Relaxed structures from a DFT study of S on Ni's site in NiSi2 (Fm-3m)

They can include metastable forms and reference structures, such as a clean host or a free molecule. Learned potentials proposed many of the starting structures, and made any amorphous part.

A periodic cell (Ni31SSi64), relaxed in PBEsol:
96
Lattice="0 0 10.7796 10.7796 0 0 0 10.7796 0" pbc="T T T"
S 5.383 0.011 0.006
Ni 2.67 2.719 0.001
Ni 8.111 2.719 0
Ni 0.002 5.388 0
Ni 5.391 5.39 0
Ni 2.671 8.059 0
Ni 8.112 8.057 -0.001
Ni 0.001 10.778 0
Si 1.326 1.354 1.356
Si 3.957 1.432 1.435
Si 6.822 1.432 1.432
Si 9.455 1.354 1.356
Si 1.338 4.052 1.354
Si 4.035 4.065 1.356
Si 6.747 4.064 1.356
Si 9.445 4.052 1.354
Si 1.338 6.725 1.354
Si 4.034 6.713 1.357
Si 6.747 6.714 1.356
Si 9.444 6.724 1.354
Si 3.96 9.347 1.432
Si 6.819 9.347 1.427
Si 1.326 9.422 1.356
Si 9.455 9.422 1.355
Ni 0.001 2.706 2.708
Ni 5.39 2.721 2.721
Ni 2.682 5.388 2.709
Ni 8.099 5.388 2.707
Ni 0.001 8.071 2.707
Ni 5.39 8.058 2.721
Ni 2.669 10.778 2.722
Ni 8.109 10.777 2.719
Si 1.343 4.046 4.049
Si 9.44 4.047 4.048
Si 1.343 6.731 4.048
Si 9.44 6.729 4.047
Si 1.338 1.353 4.054
Si 4.035 1.355 4.065
Si 6.747 1.355 4.064
Si 9.444 1.351 4.052
Si 4.037 4.052 4.054
Si 6.746 4.052 4.053
Si 4.037 6.724 4.054
Si 6.745 6.725 4.053
Si 1.338 9.423 4.053
Si 4.035 9.422 4.065
Si 6.746 9.422 4.065
Si 9.444 9.424 4.052
Ni 5.391 -0.001 5.39
Ni 2.684 2.706 5.391
Ni 8.1 2.705 5.389
Ni 0.002 5.388 5.389
Ni 5.392 5.388 5.39
Ni 2.684 8.07 5.39
Ni 8.1 8.07 5.389
Ni 0.002 10.778 5.389
Si 1.339 1.351 6.727
Si 4.036 1.355 6.716
Si 6.749 1.354 6.715
Si 9.445 1.352 6.726
Si 1.344 4.047 6.732
Si 9.441 4.046 6.731
Si 4.039 4.051 6.727
Si 6.746 4.051 6.726
Si 1.344 6.729 6.732
Si 4.038 6.725 6.726
Si 6.747 6.724 6.726
Si 9.44 6.73 6.731
Si 1.339 9.424 6.727
Si 4.036 9.422 6.715
Si 6.749 9.422 6.714
Si 9.446 9.423 6.726
Ni 0.002 2.706 8.072
Ni 5.394 2.718 8.06
Ni 2.686 5.388 8.073
Ni 8.101 5.388 8.071
Ni 0.003 8.07 8.072
Ni 5.393 8.058 8.057
Ni 2.673 10.777 8.062
Ni 8.114 10.776 8.058
Si 3.96 1.432 9.348
Si 6.824 1.427 9.348
Si 1.327 1.354 9.424
Si 9.456 1.355 9.423
Si 1.339 4.052 9.425
Si 4.037 4.063 9.424
Si 6.748 4.064 9.424
Si 9.445 4.051 9.425
Si 1.339 6.724 9.425
Si 4.036 6.715 9.423
Si 6.749 6.713 9.422
Si 9.445 6.725 9.425
Si 3.964 9.347 9.35
Si 1.327 9.422 9.424
Si 6.82 9.35 9.351
Si 9.456 9.421 9.423
